Relaxed structures from a DFT study of C on Si's site next to Ge on Si's site in SiO2 (P3221)

They can include metastable forms, forms that only their symmetry keeps from distorting, and reference structures, such as a clean host or a free molecule. Many lattices were held, and may come from another functional. Learned potentials proposed many of the starting structures, and made any amorphous part.

A supercell with the defect (1 C, 1 Ge, 48 O and 22 Si atoms), relaxed in r2SCAN:
72
Lattice="0 -8.5203 -5.416 0 8.5203 -5.416 9.8384 0 -5.416" pbc="T T T"
O 8.063 0.678 -13.768
O 6.199 -1.124 -13.287
O 8.699 3.185 -13.275
Si 9.756 -4.232 -12.634
Si 7.138 0.008 -12.624
Si 9.716 4.269 -12.639
O 8.725 -3.166 -11.989
O 6.193 1.124 -11.945
O 8.919 5.406 -11.823
O 8.091 -0.652 -11.497
O 3.285 -0.6 -11.5
O 5.554 3.616 -11.418
Si 8.661 -2.016 -10.852
Si 3.792 -1.973 -10.825
Si 6.116 2.237 -10.774
Si 8.748 6.573 -10.715
O 7.661 -5.966 -10.194
O 5.261 -1.78 -10.187
O 7.588 2.485 -10.155
O 2.699 2.435 -10.088
O 0.3 -1.585 -9.962
O 7.71 -2.528 -9.652
O 0.23 1.745 -9.656
O 2.788 -2.383 -9.636
O 5.14 1.697 -9.596
O 7.678 6.059 -9.611
Si 8.728 1.974 -9.123
Si 6.177 6.3 -9.062
Si 8.624 -6.478 -9.005
Si 6.255 -2.276 -9.01
Si 1.406 -2.077 -8.881
Si 3.688 1.926 -8.921
O 5.57 4.922 -8.462
O 8.246 0.626 -8.373
O 5.757 -3.662 -8.345
O 3.181 0.493 -8.302
O 0.908 -3.456 -8.223
O 8.965 3.144 -8.032
O 3.823 -5.411 -7.938
O 6.35 -1.139 -7.864
O 3.786 3.072 -7.788
O 1.598 -1.005 -7.654
Si 4.732 -4.271 -7.25
Si 7.297 0.001 -7.22
C 2.374 0.067 -7.246
Si 4.727 4.268 -7.239
O 3.734 -3.092 -6.764
O 1.522 1.08 -6.836
O 1.382 -7.373 -6.565
O 6.35 1.154 -6.609
O 3.805 5.39 -6.538
O 3.191 -0.285 -6.161
O 0.88 3.526 -6.208
O 5.729 3.661 -6.123
O 0.784 -4.888 -6.022
O 8.218 -0.614 -6.042
Si 1.361 2.127 -5.583
Ge 3.711 -1.857 -5.549
Si 6.228 2.278 -5.457
Si 1.265 -6.283 -5.375
O 5.304 -1.645 -4.889
O 0.281 -1.715 -4.811
O 2.746 2.414 -4.827
O 0.245 1.619 -4.522
O 5.219 1.751 -4.309
O 2.739 -2.428 -4.231
Si 3.761 1.967 -3.661
Si 1.26 -2.205 -3.623
O 0.734 -3.597 -3.008
O 3.24 0.595 -2.993
O 1.33 -1.115 -2.428
Si 2.311 0.007 -1.806

A supercell with the defect (1 C, 1 Ge, 48 O and 22 Si atoms), relaxed in HSE06:
72
Lattice="0 -8.5203 -5.416 0 8.5203 -5.416 9.8384 0 -5.416" pbc="T T T"
O 8.062 0.695 -13.756
O 6.207 -1.113 -13.298
O 8.708 3.197 -13.282
Si 9.764 -4.233 -12.636
Si 7.144 0.009 -12.623
Si 9.727 4.27 -12.64
O 8.736 -3.174 -11.984
O 6.201 1.113 -11.929
O 8.936 5.39 -11.802
O 8.096 -0.665 -11.512
O 3.291 -0.617 -11.509
O 5.554 3.602 -11.427
Si 8.658 -2.021 -10.856
Si 3.788 -1.984 -10.823
Si 6.108 2.23 -10.77
Si 8.746 6.563 -10.712
O 7.646 -5.963 -10.181
O 5.245 -1.785 -10.169
O 2.68 2.437 -10.07
O 7.567 2.488 -10.137
O 0.282 -1.588 -9.941
O 7.697 -2.529 -9.668
O 0.213 1.745 -9.665
O 2.769 -2.386 -9.648
O 5.121 1.695 -9.606
O 7.661 6.057 -9.626
Si 8.722 1.984 -9.125
Si 6.17 6.307 -9.064
Si 8.619 -6.469 -9.002
Si 6.256 -2.272 -9.009
Si 1.402 -2.074 -8.877
Si 3.68 1.93 -8.918
O 5.57 4.935 -8.454
O 8.256 0.643 -8.362
O 5.772 -3.651 -8.329
O 3.18 0.504 -8.289
O 0.917 -3.449 -8.21
O 3.831 -5.392 -7.955
O 8.975 3.157 -8.048
O 6.366 -1.129 -7.876
O 3.794 3.079 -7.795
O 1.61 -1 -7.662
Si 4.742 -4.269 -7.25
Si 7.311 0 -7.221
C 2.383 0.062 -7.244
Si 4.735 4.266 -7.24
O 3.752 -3.094 -6.755
O 1.531 1.059 -6.821
O 6.366 1.142 -6.596
O 1.395 -7.385 -6.549
O 3.815 5.376 -6.525
O 3.199 -0.304 -6.177
O 0.897 3.513 -6.231
O 8.23 -0.633 -6.056
O 5.741 3.648 -6.141
O 0.784 -4.904 -6.033
Ge 3.708 -1.862 -5.552
Si 1.355 2.118 -5.588
Si 6.228 2.273 -5.459
Si 1.259 -6.291 -5.372
O 5.283 -1.644 -4.876
O 0.265 -1.709 -4.802
O 2.725 2.406 -4.813
O 0.222 1.628 -4.543
O 2.719 -2.426 -4.257
O 5.203 1.758 -4.326
Si 3.757 1.976 -3.661
Si 1.256 -2.195 -3.628
O 0.734 -3.578 -3
O 3.254 0.613 -2.973
O 1.346 -1.101 -2.444
Si 2.324 0.007 -1.804

A supercell with the defect (1 C, 1 Ge, 48 O and 22 Si atoms), relaxed in PBEsol:
72
Lattice="0 -8.5203 -5.416 0 8.5203 -5.416 9.8384 0 -5.416" pbc="T T T"
O 8.055 0.658 -13.789
O 6.176 -1.136 -13.271
O 8.679 3.173 -13.26
Si 9.749 -4.231 -12.63
Si 7.126 0.009 -12.626
Si 9.708 4.269 -12.642
O 8.706 -3.155 -12.001
O 6.174 1.14 -11.963
O 8.907 5.423 -11.839
O 3.281 -0.573 -11.478
O 8.086 -0.631 -11.482
O 5.55 3.64 -11.396
Si 3.796 -1.964 -10.828
Si 8.664 -2.007 -10.849
Si 6.12 2.245 -10.772
Si 8.75 6.584 -10.714
O 7.682 -5.954 -10.216
O 5.28 -1.771 -10.205
O 7.606 2.498 -10.172
O 2.72 2.433 -10.105
O 0.314 -1.567 -9.97
O 7.73 -2.531 -9.629
O 2.806 -2.398 -9.625
O 0.247 1.731 -9.64
O 5.161 1.685 -9.578
O 7.69 6.052 -9.598
Si 8.732 1.965 -9.125
Si 6.174 6.295 -9.065
Si 8.626 -6.485 -9.008
Si 6.256 -2.282 -9.008
Si 1.413 -2.079 -8.879
Si 3.694 1.916 -8.918
O 5.568 4.901 -8.482
O 5.753 -3.684 -8.361
O 8.238 0.602 -8.393
O 3.187 0.471 -8.304
O 0.904 -3.47 -8.237
O 8.954 3.128 -8.013
O 3.805 -5.426 -7.913
O 6.326 -1.152 -7.842
O 3.769 3.063 -7.773
O 1.598 -1.015 -7.634
Si 4.723 -4.27 -7.245
Si 7.284 0.002 -7.221
C 2.375 0.064 -7.242
Si 4.718 4.271 -7.241
O 1.525 1.089 -6.853
O 3.716 -3.078 -6.78
O 1.363 -7.358 -6.589
O 6.329 1.172 -6.63
O 3.786 5.41 -6.563
O 0.879 3.541 -6.195
O 3.186 -0.27 -6.142
O 5.723 3.686 -6.105
O 0.784 -4.866 -6.001
O 8.213 -0.589 -6.026
Si 1.37 2.13 -5.584
Ge 3.712 -1.852 -5.55
Si 6.231 2.288 -5.458
Si 1.268 -6.28 -5.376
O 5.316 -1.635 -4.907
O 0.3 -1.701 -4.828
O 2.767 2.431 -4.838
O 0.263 1.603 -4.511
O 5.241 1.746 -4.288
O 2.759 -2.443 -4.219
Si 3.767 1.961 -3.657
Si 1.266 -2.213 -3.627
O 0.73 -3.619 -3.031
O 3.238 0.572 -3.012
O 1.319 -1.132 -2.411
Si 2.304 0.007 -1.807

A supercell with the defect (1 C, 1 Ge, 48 O and 22 Si atoms), relaxed in RPBE:
72
Lattice="0 -8.5203 -5.416 0 8.5203 -5.416 9.8384 0 -5.416" pbc="T T T"
O 8.069 0.631 -13.809
O 6.18 -1.151 -13.249
O 8.666 3.152 -13.245
Si 9.735 -4.227 -12.632
Si 7.137 0.009 -12.625
Si 9.691 4.264 -12.635
O 8.691 -3.14 -12.01
O 6.177 1.154 -11.98
O 8.866 5.435 -11.871
O 3.276 -0.552 -11.466
O 8.106 -0.603 -11.465
O 5.568 3.661 -11.387
Si 3.795 -1.958 -10.833
Si 8.673 -1.996 -10.844
Si 6.135 2.253 -10.775
Si 8.746 6.59 -10.725
O 7.699 -5.953 -10.23
O 5.291 -1.765 -10.221
O 7.632 2.51 -10.186
O 2.744 2.451 -10.131
O 0.332 -1.561 -10.011
O 7.743 -2.528 -9.615
O 2.817 -2.412 -9.619
O 0.27 1.734 -9.636
O 5.181 1.677 -9.574
O 7.713 6.04 -9.584
Si 8.734 1.957 -9.114
Si 6.189 6.287 -9.057
Si 8.636 -6.495 -9.013
Si 6.254 -2.288 -9.011
Si 1.407 -2.086 -8.895
Si 3.701 1.917 -8.928
O 5.582 4.881 -8.488
O 5.748 -3.704 -8.381
O 8.223 0.581 -8.408
O 0.883 -3.49 -8.275
O 3.174 0.466 -8.323
O 8.921 3.113 -7.979
O 3.795 -5.446 -7.886
O 6.297 -1.162 -7.83
O 3.762 3.06 -7.771
O 1.563 -1.016 -7.637
Si 4.723 -4.275 -7.244
Si 7.262 0.003 -7.222
C 2.355 0.068 -7.247
Si 4.714 4.273 -7.241
O 1.5 1.106 -6.856
O 3.706 -3.083 -6.785
O 1.349 -7.34 -6.611
O 6.306 1.186 -6.645
O 3.77 5.422 -6.583
O 0.856 3.567 -6.151
O 3.173 -0.262 -6.137
O 5.717 3.706 -6.085
O 0.793 -4.837 -5.998
O 8.196 -0.568 -6.013
Si 1.37 2.144 -5.568
Ge 3.717 -1.854 -5.54
Si 6.232 2.295 -5.455
Si 1.278 -6.263 -5.386
O 5.338 -1.623 -4.903
O 0.322 -1.706 -4.831
O 2.783 2.455 -4.842
O 0.289 1.595 -4.471
O 5.256 1.738 -4.272
O 2.778 -2.468 -4.191
Si 3.77 1.955 -3.653
Si 1.272 -2.231 -3.615
O 0.733 -3.648 -3.031
O 3.231 0.551 -3.031
O 1.303 -1.148 -2.391
Si 2.293 0.007 -1.809
